Relaxed point defects in Sn4Se3S (Pm)

Each is one defect in a periodic cell, named by the atoms that it adds and removes. Nearby atoms may have rearranged, and its site needn't be the most stable one. Unless it was free, the lattice is the bulk crystal's, which may come from another functional.

One S vacancy (S5Se18Sn24, charge +2), loosely relaxed in r2SCAN+rVV10:
47
Lattice="-9.1179 -4.0788 0.0006 -9.1179 8.1577 0.0006 4.5884 0 -11.4255" pbc="T T T"
Sn -4.576 4.002 -11.404
Sn -4.875 7.793 -11.412
S 1.682 1.934 -11.173
S -2.876 1.961 -11.189
S -2.91 6.045 -11.196
S -7.159 6.083 -11.18
S -7.26 1.873 -11.101
Se -9.462 4.004 -8.777
Se -4.995 -0.08 -8.744
Se -9.596 -0.032 -8.713
Se -0.376 -0.049 -8.699
Se -14.095 4.091 -8.691
Sn -6.974 -2.031 -8.559
Sn -2.383 2.03 -8.559
Sn -11.495 2.059 -8.598
Se -4.958 4.017 -8.64
Sn -6.86 6.12 -8.477
Sn -6.877 2.021 -8.432
Sn -2.056 -2.081 -8.121
Sn -8.061 -0.005 -5.663
Sn -12.658 4.061 -5.68
Sn -8.016 4.053 -5.672
Sn -3.516 0.048 -5.628
Sn 1.109 0.073 -5.619
Sn -3.484 4.096 -5.634
Se -5.403 -1.982 -5.492
Se -9.957 2.088 -5.474
Se -0.882 2.102 -5.48
Se -9.93 6.174 -5.523
Se -5.438 6.192 -5.463
Se -5.407 2.104 -5.445
Se -12.217 0.11 -2.879
Se -7.636 0.051 -2.891
Se -3.125 0.092 -2.885
Se -12.189 4.149 -2.91
Se -16.79 4.203 -2.867
Se -7.68 4.173 -2.917
Sn -5.705 -1.991 -2.77
Sn -10.276 2.084 -2.772
Sn -10.36 6.177 -2.779
Sn -10.284 -1.965 -2.718
Sn -14.917 2.116 -2.698
Sn -5.781 2.092 -2.7
Sn -13.453 3.97 -0.109
Sn -4.547 -0.103 -0.03
Sn -9.461 0.269 -0.021
Sn -4.616 3.968 -0.025

One S vacancy (S5Se18Sn24, charge -2), relaxed in r2SCAN+rVV10:
47
Lattice="-9.1179 -4.0788 0.0006 -9.1179 8.1577 0.0006 4.5884 0 -11.4255" pbc="T T T"
Sn -0.288 3.949 -11.389
Sn -9.251 4.078 -11.371
Sn -4.476 4.051 -11.419
Sn -0.245 -0.061 -11.321
S -7.551 2.067 -11.268
Sn -4.761 8.042 -11.335
Sn -3.268 -1.649 -11.225
S 1.562 1.974 -11.186
S -2.673 2.178 -11.174
S -7.572 6.066 -11.092
S -2.836 6.112 -11.115
Se -4.874 -0.199 -9.312
Sn -6.913 1.931 -8.816
Sn -6.933 -1.912 -8.664
Se -9.578 3.963 -8.66
Se -5.125 4.061 -8.699
Se -9.697 0.011 -8.645
Se -0.534 0.011 -8.582
Sn -2.568 2.051 -8.623
Se -14.347 4.018 -8.647
Sn -11.588 2.05 -8.522
Sn -7.15 6.12 -8.522
Sn -2.427 -2.05 -8.448
Sn -3.344 -0.032 -5.671
Sn -8.02 0.076 -5.715
Sn -8.001 4.125 -5.653
Sn -12.587 4.166 -5.667
Sn 1.109 0.043 -5.628
Sn -3.414 4.116 -5.636
Se -5.377 -1.913 -5.473
Se -5.313 2.096 -5.509
Se -0.797 2.129 -5.423
Se -9.96 2.163 -5.426
Se -9.9 6.198 -5.407
Se -5.388 6.189 -5.445
Se -7.659 0.185 -2.973
Se -7.642 -3.919 -2.863
Se -12.194 0.13 -2.883
Se -3 0.106 -2.88
Se -12.23 4.245 -2.872
Se -7.578 4.19 -2.894
Sn -5.671 2.104 -2.781
Sn -5.744 -1.877 -2.708
Sn -14.773 2.135 -2.71
Sn -10.308 2.172 -2.65
Sn -10.18 -1.912 -2.629
Sn -10.245 6.229 -2.59

One S vacancy (S5Se18Sn24, charge +1, atomic moments summing to 0.5 μB), loosely relaxed in r2SCAN+rVV10:
47
Lattice="-9.1179 -4.0788 0.0006 -9.1179 8.1577 0.0006 4.5884 0 -11.4255" pbc="T T T"
Sn 0.046 -0.051 -11.377
Sn -4.592 3.843 -11.368
Sn -4.085 -0.313 -11.274
S -7.413 1.952 -11.161
S 1.708 1.969 -11.166
S -2.972 5.965 -11.174
S -2.757 1.927 -11.119
S -7.21 6.114 -11.108
Sn -2.428 -1.904 -8.926
Se -9.676 4.142 -8.855
Se -9.607 0.001 -8.678
Se -5.119 0.069 -8.716
Se -14.127 4.067 -8.681
Sn -6.962 -1.987 -8.554
Se -0.449 -0.019 -8.627
Sn -11.56 2.096 -8.594
Sn -7.061 2.106 -8.559
Se -5.043 4.027 -8.637
Sn -2.361 2.075 -8.477
Sn -6.935 6.124 -8.422
Sn -8.05 0.009 -5.659
Sn -3.473 0.024 -5.678
Sn -12.583 4.096 -5.722
Sn 1.103 0.053 -5.582
Sn -8.029 4.08 -5.642
Sn -3.484 4.1 -5.62
Se -5.363 -1.988 -5.491
Se -5.411 2.105 -5.452
Se -9.951 6.185 -5.469
Se -9.935 2.087 -5.428
Se -0.838 2.111 -5.431
Se -5.396 6.202 -5.428
Se -7.573 0.045 -2.863
Se -12.214 0.108 -2.867
Se -3.094 0.08 -2.886
Se -12.128 4.157 -2.913
Se -7.659 4.162 -2.885
Sn -5.624 -1.981 -2.773
Se -16.74 4.21 -2.825
Sn -10.25 6.169 -2.798
Sn -10.298 -1.965 -2.667
Sn -10.25 2.049 -2.679
Sn -14.898 2.106 -2.696
Sn -5.707 2.087 -2.729
Sn -13.577 3.981 -0.169
Sn -4.635 3.983 -0.006
Sn -9.533 7.7 -0.01

One S vacancy (S5Se18Sn24, charge -1, atomic moments summing to 0.6 μB), loosely relaxed in r2SCAN+rVV10:
47
Lattice="-9.1179 -4.0788 0.0006 -9.1179 8.1577 0.0006 4.5884 0 -11.4255" pbc="T T T"
Sn -0.27 3.972 -11.396
Sn -9.174 4.068 -11.423
Sn -0.181 -0.07 -11.298
S -7.52 2.05 -11.267
S 1.555 1.956 -11.19
S -2.666 2.159 -11.169
S -2.879 6.135 -11.164
Sn -3.461 -1.477 -11.065
S -7.483 6.084 -11.11
Se -4.964 -0.118 -9.14
Sn -6.952 1.985 -8.777
Se -9.69 0.039 -8.652
Se -9.577 4.029 -8.702
Se -14.276 4.076 -8.713
Se -5.079 4.063 -8.703
Sn -6.966 -1.924 -8.637
Se -0.472 0.046 -8.567
Sn -11.593 2.099 -8.574
Sn -2.511 2.082 -8.611
Sn -7.04 6.131 -8.528
Sn -2.306 -1.982 -8.408
Sn -3.396 -0.014 -5.672
Sn -12.561 4.128 -5.664
Sn -8.025 4.101 -5.667
Sn -8.021 0.038 -5.645
Sn 1.103 0.037 -5.61
Sn -3.451 4.091 -5.629
Se -5.377 -1.961 -5.517
Se -5.374 2.083 -5.497
Se -9.955 2.119 -5.418
Se -0.816 2.106 -5.436
Se -9.944 6.196 -5.441
Se -5.375 6.192 -5.45
Se -12.205 0.117 -2.879
Se -7.647 0.102 -2.881
Se -3.061 0.084 -2.882
Se -16.75 4.221 -2.859
Se -12.205 4.202 -2.871
Se -7.61 4.18 -2.91
Sn -5.649 -1.945 -2.781
Sn -5.698 2.094 -2.763
Sn -10.248 -1.925 -2.655
Sn -14.811 2.121 -2.706
Sn -10.265 6.205 -2.661
Sn -10.295 2.12 -2.644
Sn -0.275 -0.105 -0.021
Sn -9.069 4.015 -0.012

One Se vacancy (S6Se17Sn24, charge +2), loosely relaxed in r2SCAN+rVV10:
47
Lattice="-9.1179 -4.0788 0.0006 -9.1179 8.1577 0.0006 4.5884 0 -11.4255" pbc="T T T"
Sn 0.052 -0.104 -11.423
Sn -4.579 8.096 -11.419
S -2.726 1.952 -11.179
S -7.21 6.033 -11.159
S -2.825 6.078 -11.22
S -2.808 -2.13 -11.112
S -7.138 1.906 -11.093
S 1.739 1.959 -11.139
Se -4.962 -0.122 -8.697
Se -9.59 0.043 -8.661
Sn -11.723 1.929 -8.669
Se -4.791 4.085 -8.653
Sn -2.573 -1.898 -8.578
Se -0.463 -0.111 -8.646
Sn -2.349 2.058 -8.566
Se -14.239 4.008 -8.586
Sn -7.068 -2.049 -8.545
Sn -6.744 2.019 -8.499
Sn -6.95 6.05 -8.538
Sn -8.116 0.034 -5.675
Sn -12.763 4.105 -5.711
Sn -3.511 0.001 -5.616
Sn 0.999 -0.009 -5.613
Sn -8.016 4.072 -5.606
Sn -3.489 4.078 -5.595
Se -10.013 2.14 -5.49
Se -5.486 6.147 -5.455
Se -5.483 -1.948 -5.434
Se -5.411 2.097 -5.446
Se -0.902 2.109 -5.446
Se -9.992 6.121 -5.445
Se -12.213 0.107 -2.854
Se -7.666 0.099 -2.889
Se -3.09 0.075 -2.864
Se -7.641 4.153 -2.854
Sn -10.27 2.095 -2.767
Se -16.809 4.175 -2.838
Se -12.231 4.176 -2.814
Sn -10.298 -1.982 -2.708
Sn -5.774 -1.978 -2.722
Sn -14.892 2.1 -2.724
Sn -5.734 2.085 -2.694
Sn -10.273 6.181 -2.717
Sn -13.317 3.98 -0.262
Sn -9.085 -0.031 -0.088
Sn -9.071 4.001 -0.059
Sn -4.515 4.022 -0.001

One Se vacancy (S6Se17Sn24, charge -2), loosely relaxed in r2SCAN+rVV10:
47
Lattice="-9.1179 -4.0788 0.0006 -9.1179 8.1577 0.0006 4.5884 0 -11.4255" pbc="T T T"
Sn -0.003 3.981 -11.394
S -2.768 -2.187 -11.177
S -2.777 1.908 -11.157
S 1.72 1.944 -11.172
S -7.291 5.942 -11.19
S -2.873 6.01 -11.164
S -7.275 1.809 -11.064
Se -9.637 -0.053 -8.654
Se -5.018 -0.113 -8.691
Se -0.435 -0.091 -8.712
Se -14.202 4.009 -8.74
Se -9.575 3.957 -8.734
Se -5.038 3.968 -8.684
Sn -6.994 -2.074 -8.567
Sn -2.364 -2.139 -8.557
Sn -2.414 2 -8.575
Sn -6.964 6.063 -8.581
Sn -6.968 1.965 -8.482
Sn -11.587 2.069 -8.542
Sn -3.449 -0.01 -5.662
Sn 1.214 0.015 -5.694
Sn -12.582 4.063 -5.73
Sn -8.15 3.964 -5.595
Sn -3.333 4.098 -5.581
Se -5.375 6.104 -5.565
Se -5.398 -1.953 -5.45
Se -5.297 2.064 -5.469
Se -9.816 6.2 -5.495
Sn -8.079 0.129 -5.406
Se -0.756 2.085 -5.449
Se -10.111 2.218 -4.86
Se -12.199 0.028 -2.864
Se -3.01 0.008 -2.902
Sn -11.778 3.764 -2.939
Se -16.631 4.139 -2.94
Se -7.556 4.142 -2.86
Se -7.444 0.025 -2.777
Sn -14.679 2.054 -2.826
Sn -10.047 6.072 -2.772
Sn -5.636 -2.062 -2.738
Sn -10.309 -1.997 -2.712
Sn -5.46 2.119 -2.732
Sn -13.468 3.841 -0.21
Sn -9.147 8.021 -0.102
Sn -4.552 -0.16 -0.031
Sn -9.072 -0.149 -0.041
Sn -9.178 3.938 -0.034

One Se vacancy (S6Se17Sn24, charge +1, atomic moments summing to 0.5 μB), loosely relaxed in r2SCAN+rVV10:
47
Lattice="-9.1179 -4.0788 0.0006 -9.1179 8.1577 0.0006 4.5884 0 -11.4255" pbc="T T T"
Sn -4.525 -0.06 -11.399
Sn 0.073 -0.124 -11.395
Sn 0.042 4.056 -11.408
S -2.7 1.882 -11.19
S -7.171 5.974 -11.18
S -2.853 6.092 -11.237
S -2.816 -2.138 -11.099
S -7.251 1.958 -11.09
S 1.709 1.974 -11.145
Se -5.084 -0.054 -8.665
Se -9.588 0.04 -8.661
Sn -11.555 2.175 -8.704
Sn -11.164 5.66 -8.66
Se -0.331 -0.272 -8.637
Sn -2.319 1.999 -8.587
Se -4.722 4.004 -8.639
Se -14.182 4.058 -8.621
Sn -6.879 6.063 -8.56
Sn -7.083 -1.995 -8.549
Sn -6.772 2.077 -8.456
Sn -8.127 0.048 -5.668
Sn -3.533 -0.006 -5.684
Sn -12.786 4.129 -5.689
Sn 0.985 0.011 -5.631
Sn -8.028 4.087 -5.614
Sn -3.505 4.108 -5.61
Se -5.439 2.119 -5.462
Se -0.922 2.132 -5.469
Se -10.014 2.151 -5.483
Se -10.021 6.144 -5.465
Se -5.504 6.174 -5.465
Se -5.501 -1.941 -5.431
Se -7.717 -3.96 -2.854
Se -12.241 0.129 -2.854
Se -7.706 0.117 -2.892
Se -3.125 0.092 -2.896
Se -7.669 4.17 -2.857
Se -12.275 4.192 -2.827
Sn -10.336 -1.963 -2.719
Sn -5.796 -1.958 -2.699
Sn -14.919 2.125 -2.718
Sn -10.31 2.123 -2.728
Sn -5.766 2.101 -2.697
Sn -10.32 6.195 -2.727
Sn -13.439 4.006 -0.15
Sn -9.07 3.984 -0.001
Sn -9.164 8.126 -0.023

One Se vacancy (S6Se17Sn24, charge -1, atomic moments summing to 0.6 μB), loosely relaxed in r2SCAN+rVV10:
47
Lattice="-9.1179 -4.0788 0.0006 -9.1179 8.1577 0.0006 4.5884 0 -11.4255" pbc="T T T"
Sn -9.076 3.941 -11.385
Sn 0.025 3.998 -11.404
S -2.777 -2.152 -11.188
S -2.749 1.898 -11.156
S 1.755 1.947 -11.171
S -7.33 5.942 -11.2
S -2.787 6.016 -11.178
S -7.327 1.924 -11.11
Se -9.583 -0.057 -8.655
Se -5.007 -0.095 -8.69
Se -0.436 -0.097 -8.704
Se -14.151 3.994 -8.742
Se -9.586 3.991 -8.676
Se -4.992 3.987 -8.69
Sn -6.964 -2.074 -8.569
Sn -2.392 -2.102 -8.564
Sn -11.565 2.039 -8.55
Sn -2.384 2.005 -8.567
Sn -6.939 6.062 -8.592
Sn -6.932 1.991 -8.516
Sn -12.683 4.044 -5.76
Sn 1.113 -0.002 -5.676
Sn -3.443 -0.049 -5.626
Sn -8.052 3.993 -5.591
Sn -3.388 4.088 -5.594
Se -5.436 6.11 -5.587
Sn -8.07 0.083 -5.47
Se -5.293 2.044 -5.456
Se -5.424 -1.979 -5.406
Se -0.817 2.103 -5.449
Se -9.859 6.128 -5.429
Se -10.034 2.18 -5.118
Sn -11.537 3.394 -3.097
Se -2.989 -0.02 -2.872
Se -12.201 0.112 -2.862
Sn -14.702 2.11 -2.852
Se -7.512 4.145 -2.861
Se -16.719 4.159 -2.916
Se -7.499 0.081 -2.802
Sn -10.317 -1.971 -2.712
Sn -5.717 -2.009 -2.677
Sn -5.472 2.109 -2.718
Sn -10.083 6.015 -2.677
Sn -9.108 8.017 -0.077
Sn -9.092 -0.113 -0.042
Sn -4.534 -0.124 -0.026
Sn -9.105 3.923 -0.036

One Se vacancy (S6Se17Sn24, charge -3, atomic moments summing to 0.5 μB), loosely relaxed in r2SCAN+rVV10:
47
Lattice="-9.1179 -4.0788 0.0006 -9.1179 8.1577 0.0006 4.5884 0 -11.4255" pbc="T T T"
S -2.774 -2.151 -11.158
S -2.8 1.945 -11.158
S 1.759 1.941 -11.17
S -7.287 1.857 -11.101
S -7.345 5.997 -11.135
S -2.844 6.02 -11.099
Se -9.587 -0.074 -8.717
Se -5.004 -0.083 -8.707
Se -0.475 -0.054 -8.697
Se -14.171 4.006 -8.728
Se -9.537 4.018 -8.665
Se -5.052 4.006 -8.689
Sn -6.948 -2.071 -8.563
Sn -2.379 -2.101 -8.55
Sn -2.413 2.039 -8.575
Sn -6.956 1.992 -8.521
Sn -6.971 6.096 -8.538
Sn -11.452 2.07 -8.403
Sn -3.451 -0.025 -5.652
Sn -8.028 0.036 -5.572
Sn 1.176 -0.031 -5.646
Sn -12.501 3.957 -5.619
Sn -8.104 3.954 -5.64
Se -5.314 -2.042 -5.481
Se -5.341 2.062 -5.456
Sn -3.353 4.052 -5.535
Se -5.354 6.075 -5.53
Se -9.869 6.171 -5.457
Se -9.923 2.02 -5.37
Se -0.773 2.035 -5.435
Se -7.488 -0.001 -2.881
Se -3.037 0.063 -2.887
Se -16.589 4.117 -2.901
Se -7.655 4.107 -2.859
Sn -5.473 -2.147 -2.75
Se -12.13 0.062 -2.848
Sn -14.713 2.021 -2.792
Sn -12.068 3.958 -2.756
Sn -10.315 -1.957 -2.695
Sn -5.642 2.055 -2.715
Sn -10.16 6.082 -2.726
Sn -13.565 3.885 -0.171
Sn -9.078 -0.106 -0.091
Sn -9.11 8.016 -0.084
Sn -4.566 -0.142 -0.04
Sn -9.151 4.01 -0.044
Sn -4.538 3.983 -0.043

One Sn vacancy (S6Se18Sn23, charge -2), loosely relaxed in r2SCAN+rVV10:
47
Lattice="-9.1179 -4.0788 0.0006 -9.1179 8.1577 0.0006 4.5884 0 -11.4255" pbc="T T T"
Sn -0.021 -0.081 -11.383
Sn -4.387 4.032 -11.423
Sn -0.021 3.994 -11.403
S -2.643 -1.995 -11.21
S -7.385 1.972 -11.181
S -2.624 5.867 -11.209
S -7.362 6.044 -11.162
S -2.7 1.943 -11.137
S 1.764 1.941 -11.139
Sn -2.435 -2.062 -8.686
Se -4.988 -0.026 -8.704
Sn -11.55 2.03 -8.691
Se -14.09 4.012 -8.684
Se -9.593 4.021 -8.685
Se -4.999 4.02 -8.677
Sn -6.881 -2.103 -8.589
Se -9.528 -0.071 -8.637
Se -0.422 -0.066 -8.628
Sn -6.941 2.043 -8.614
Sn -6.874 6.177 -8.575
Sn -2.338 2.023 -8.531
Sn -12.777 4.096 -5.854
Sn -8.109 0.034 -5.705
Sn -3.499 -0.003 -5.674
Sn -8.108 4.103 -5.714
Sn 1.073 0.014 -5.561
Sn -3.509 4.109 -5.649
Se -10.016 2.117 -5.458
Se -5.393 2.094 -5.455
Se -5.467 -1.95 -5.43
Se -0.869 2.111 -5.398
Se -9.984 6.177 -5.418
Se -5.472 6.167 -5.401
Se -12.21 0.103 -2.876
Se -7.643 0.122 -2.916
Se -3.082 0.097 -2.901
Se -12.239 4.185 -2.936
Se -7.638 4.161 -2.912
Se -16.83 4.181 -2.786
Sn -5.769 -1.978 -2.673
Sn -10.33 2.146 -2.696
Sn -5.702 2.104 -2.706
Sn -10.314 6.151 -2.651
Sn -10.307 -1.971 -2.607
Sn -14.903 2.131 -2.608
Sn -8.98 -0.128 -0.024
Sn -13.679 4.034 -0.002

One interstitial S atom (S7Se18Sn24, charge -2), loosely relaxed in r2SCAN+rVV10:
49
Lattice="-9.1179 -4.0788 0.0006 -9.1179 8.1577 0.0006 4.5884 0 -11.4255" pbc="T T T"
Sn -4.645 -0.229 -11.411
Sn -0.037 3.893 -11.403
S -11.406 2.614 -11.272
Sn -3.409 4.078 -11.192
S -2.732 -2.059 -11.148
S -7.43 1.643 -11.101
S 1.674 1.942 -11.135
S -7.44 6.415 -11.142
S -2.848 1.521 -11.029
Se -9.651 -0.151 -8.675
Se -5.032 -0.16 -8.655
Se -0.47 -0.065 -8.677
Sn -11.397 2.101 -8.675
Se -14.086 4.034 -8.749
Se -9.397 4.011 -8.645
Se -5.07 3.99 -8.619
Sn -6.906 6.152 -8.619
Sn -6.974 -2.108 -8.537
Sn -2.303 -2.095 -8.506
Sn -2.471 1.9 -8.458
Sn -6.929 1.978 -8.519
Sn -12.738 4.099 -5.79
Sn -8.201 0.042 -5.669
Sn 0.893 -0.027 -5.724
Sn -8.239 4.098 -5.741
Sn -3.68 4.11 -5.747
Sn -3.574 -0.001 -5.601
Se -10.102 2.109 -5.552
Se -5.509 -1.966 -5.48
Se -0.992 2.112 -5.487
Se -5.557 6.204 -5.523
Se -5.51 2.077 -5.433
Se -10.075 6.157 -5.436
Se -12.336 4.177 -3.068
Se -7.749 -3.936 -2.958
Se -12.41 0.076 -2.889
Se -7.737 0.105 -2.905
Se -3.22 0.102 -2.871
Sn -14.901 2.127 -2.772
Se -7.657 4.183 -2.832
Sn -5.84 -1.954 -2.717
Sn -5.717 2.088 -2.681
Sn -1.33 2.118 -2.749
Sn -10.387 2.178 -2.621
Sn -10.35 6.039 -2.367
S -10.3 4.035 -0.597
Sn -13.338 4.021 -0.065
Sn -18.053 4.105 -0.103
Sn -4.707 0.012 -0.046

One interstitial S atom (S7Se18Sn24, charge -1, atomic moments summing to 0.7 μB), loosely relaxed in r2SCAN+rVV10:
49
Lattice="-9.1179 -4.0788 0.0006 -9.1179 8.1577 0.0006 4.5884 0 -11.4255" pbc="T T T"
Sn -0.033 3.928 -11.414
Sn -3.425 4.023 -11.288
S -2.809 -2.147 -11.187
S -7.468 1.762 -11.158
S 1.667 1.951 -11.119
S -11.715 2.397 -11.147
S -7.539 6.247 -11.093
S -2.77 1.529 -11.029
Se -9.675 -0.095 -8.677
Se -5.037 -0.131 -8.691
Se -0.441 -0.105 -8.668
Se -9.479 4.009 -8.717
Se -4.896 3.994 -8.68
Se -14.185 4.054 -8.725
Sn -6.853 2.027 -8.588
Sn -6.893 6.075 -8.576
Sn -7 -2.075 -8.497
Sn -2.336 -2.1 -8.547
Sn -11.43 2.09 -8.468
Sn -2.406 1.904 -8.409
Sn -12.718 4.127 -5.766
Sn -8.191 4.114 -5.776
Sn 0.927 0.007 -5.684
Sn -8.156 0.054 -5.681
Sn -3.629 4.135 -5.677
Sn -3.582 0.017 -5.614
Se -10.033 2.126 -5.557
Se -5.489 -1.963 -5.462
Se -5.502 2.116 -5.463
Se -0.957 2.13 -5.469
Se -10.056 6.168 -5.483
Se -5.518 6.22 -5.48
Se -12.276 4.18 -3.05
Se -7.737 -3.945 -2.919
Se -12.385 0.088 -2.867
Se -7.699 0.101 -2.912
Se -3.191 0.097 -2.872
Se -7.622 4.191 -2.882
Sn -5.832 -1.948 -2.692
Sn -5.693 2.063 -2.707
Sn -1.331 2.138 -2.731
Sn -14.882 2.161 -2.748
Sn -10.346 2.197 -2.615
Sn -10.257 6.049 -2.541
S -10.237 4.08 -0.643
Sn -0.025 -0.01 -0.057
Sn -13.596 4.026 -0.081
Sn -9.215 -0.213 -0.016
Sn -4.682 -0.028 -0.04

One interstitial Se atom (S6Se19Sn24, charge -2), loosely relaxed in r2SCAN+rVV10:
49
Lattice="-9.1179 -4.0788 0.0006 -9.1179 8.1577 0.0006 4.5884 0 -11.4255" pbc="T T T"
Sn -4.707 -0.193 -11.405
Sn -0.101 3.92 -11.363
S -11.61 2.596 -11.259
S -2.856 -2.076 -11.17
S -7.535 1.723 -11.099
S 1.606 1.958 -11.116
S -2.86 1.492 -11.001
Sn -3.389 4.081 -10.99
S -7.594 6.356 -11.04
Se -14.186 4.043 -8.754
Se -5.118 -0.113 -8.673
Se -0.535 -0.048 -8.667
Se -9.491 4.046 -8.725
Se -9.665 -0.129 -8.646
Sn -11.456 2.127 -8.635
Se -5.141 4.027 -8.577
Sn -7.049 -2.078 -8.528
Sn -2.391 -2.078 -8.548
Sn -7.01 2.018 -8.527
Sn -7.018 6.162 -8.547
Sn -2.501 1.912 -8.429
Sn -12.651 4.078 -5.817
Sn -8.108 0.025 -5.677
Sn 0.988 -0.018 -5.717
Sn -8.075 4.066 -5.715
Sn -3.6 4.095 -5.709
Sn -3.489 -0.023 -5.589
Se -9.982 2.097 -5.589
Se -5.419 -1.995 -5.485
Se -0.922 2.105 -5.48
Se -9.973 6.125 -5.544
Se -5.475 6.195 -5.492
Se -5.434 2.048 -5.436
Se -12.214 4.156 -3.144
Se -7.694 -3.96 -2.966
Se -12.339 0.064 -2.884
Se -7.664 0.072 -2.918
Se -3.142 0.062 -2.864
Se -7.609 4.174 -2.901
Sn -14.83 2.13 -2.76
Sn -1.265 2.108 -2.753
Sn -5.772 -1.985 -2.726
Sn -10.295 2.147 -2.684
Sn -5.657 2.06 -2.689
Sn -10.186 6.056 -2.605
Se -10.284 4.105 -0.594
Sn -0.004 0.018 -0.073
Sn -13.546 4.052 -0.064
Sn -4.791 0.012 -0.017

One interstitial Se atom (S6Se19Sn24, charge -1, atomic moments summing to 0.7 μB), loosely relaxed in r2SCAN+rVV10:
49
Lattice="-9.1179 -4.0788 0.0006 -9.1179 8.1577 0.0006 4.5884 0 -11.4255" pbc="T T T"
Sn -4.741 -0.185 -11.393
S -7.513 1.933 -11.177
S -2.924 -2.128 -11.142
S 1.642 1.937 -11.094
S -11.73 2.45 -11.101
S -7.65 6.217 -11.053
S -2.854 1.532 -10.994
Se -9.742 -0.053 -8.719
Se -5.163 -0.065 -8.674
Se -0.536 -0.039 -8.658
Se -14.264 4.066 -8.712
Se -9.608 4.061 -8.689
Sn -6.948 2.106 -8.576
Se -4.999 4.038 -8.561
Sn -7.094 -2.046 -8.48
Sn -2.435 -2.033 -8.5
Sn -2.536 2.002 -8.455
Sn -11.564 2.083 -8.497
Sn -7.029 6.115 -8.544
Sn -8.179 4.02 -5.876
Sn -3.649 4.08 -5.79
Sn 1.008 -0.032 -5.681
Sn -12.611 4.088 -5.709
Sn -3.471 -0.053 -5.614
Sn -8.108 0.018 -5.635
Se -5.421 -1.998 -5.462
Se -5.417 2.004 -5.451
Se -10.031 2.078 -5.48
Se -0.905 2.084 -5.477
Se -9.976 6.108 -5.53
Se -5.468 6.198 -5.472
Se -7.499 4.142 -3.015
Se -12.248 4.175 -3.013
Se -12.321 0.045 -2.871
Se -3.11 0.04 -2.87
Se -7.659 0.083 -2.898
Se -16.803 4.155 -2.918
Sn -14.734 2.14 -2.801
Sn -1.219 2.081 -2.76
Sn -5.803 -1.98 -2.71
Sn -5.53 1.99 -2.746
Sn -10.35 2.176 -2.555
Sn -10.177 6.05 -2.618
Se -10.106 4.216 -0.457
Sn -7.594 4.025 -0.279
Sn -4.791 -0.014 -0.001
Sn -0.116 -0.049 0.001
Sn -4.5 3.987 -0.009
Sn -13.857 4.126 -0.02

One interstitial Sn atom (S6Se18Sn25, charge +4), loosely relaxed in r2SCAN+rVV10:
49
Lattice="-9.1179 -4.0788 0.0006 -9.1179 8.1577 0.0006 4.5884 0 -11.4255" pbc="T T T"
Sn -4.599 8.122 -11.406
Sn -4.634 -0.09 -11.337
S 1.834 1.911 -11.177
Sn -9.596 4.125 -11.195
S -2.677 6.055 -11.159
S -2.876 -2.089 -11.134
S -2.643 1.859 -11.144
Sn -3.966 3.953 -11.14
S -7.455 5.875 -11.131
S -7.628 2.076 -11.049
Se -9.482 -0.053 -8.724
Se -0.353 -0.133 -8.696
Se -14.111 3.99 -8.661
Se -4.884 3.969 -8.662
Se -5.064 -0.01 -8.647
Se -9.685 4.086 -8.555
Sn -6.964 -2.058 -8.545
Sn -2.455 -1.959 -8.491
Sn -11.476 1.998 -8.472
Sn -6.878 6.041 -8.497
Sn -2.18 1.96 -8.402
Sn -6.916 2.063 -8.416
Sn -8.05 -0.01 -5.767
Sn -12.753 4.079 -5.837
Sn -3.551 0.021 -5.661
Sn 1.092 0.017 -5.666
Sn -3.476 4.07 -5.637
Sn -8.019 4.167 -5.598
Se -5.518 -1.929 -5.482
Se -5.442 2.133 -5.474
Se -0.827 2.097 -5.463
Se -10.003 2.178 -5.542
Se -5.438 6.134 -5.467
Se -9.982 6.211 -5.498
Sn -10.034 1.807 -2.988
Se -12.56 4.456 -2.974
Se -12.109 0.093 -2.863
Se -3.112 0.147 -2.891
Se -7.791 0.224 -2.912
Se -16.767 4.128 -2.857
Sn -10.255 6.371 -2.86
Sn -5.793 -1.964 -2.758
Sn -5.768 2.174 -2.77
Se -7.683 4.189 -2.825
Sn -10.265 -2.022 -2.712
Sn -14.8 2.108 -2.724
Sn -10.992 3.739 -1.033
Sn -4.555 3.863 -0.077
Sn -4.549 -0.041 -0.037

One interstitial Sn atom (S6Se18Sn25, charge +2), loosely relaxed in r2SCAN+rVV10:
49
Lattice="-9.1179 -4.0788 0.0006 -9.1179 8.1577 0.0006 4.5884 0 -11.4255" pbc="T T T"
Sn -4.176 4.092 -11.386
Sn -4.631 8.102 -11.419
Sn -4.637 -0.075 -11.316
Sn -9.971 4.099 -11.194
S -2.599 6.248 -11.174
S -2.666 -2.225 -11.1
S -2.866 1.915 -11.144
S 1.777 1.888 -11.149
S -7.292 6.378 -11.118
S -7.028 1.318 -11.015
Se -9.613 -0.068 -8.697
Se -0.48 -0.021 -8.679
Se -14.123 4.028 -8.673
Se -5.022 4.057 -8.722
Se -4.848 -0.178 -8.587
Se -9.483 3.964 -8.584
Sn -6.978 6.15 -8.55
Sn -6.929 -2.071 -8.533
Sn -11.468 1.994 -8.467
Sn -2.406 2.027 -8.495
Sn -2.34 -2.034 -8.439
Sn -6.794 1.925 -8.42
Sn -12.728 4.11 -5.896
Sn -8.088 0.018 -5.722
Sn 1.099 0.035 -5.673
Sn -3.476 4.072 -5.671
Sn -3.494 0.04 -5.636
Se -10.006 2.17 -5.555
Sn -8.005 4.136 -5.636
Se -5.485 -1.906 -5.525
Se -5.407 2.116 -5.477
Se -0.834 2.095 -5.475
Se -5.422 6.146 -5.499
Se -9.927 6.196 -5.493
Se -12.36 4.386 -3.092
Se -12.14 0.087 -2.9
Se -3.071 0.149 -2.885
Se -7.772 0.189 -2.914
Sn -10.13 1.999 -2.907
Se -16.708 4.177 -2.888
Se -7.612 4.207 -2.865
Sn -5.697 -1.939 -2.806
Sn -14.757 2.111 -2.783
Sn -10.271 6.29 -2.808
Sn -10.217 -1.982 -2.738
Sn -5.763 2.107 -2.733
Sn -11.688 3.798 -0.542
Sn -4.624 -0.024 -0.021
Sn -4.528 3.832 -0.019
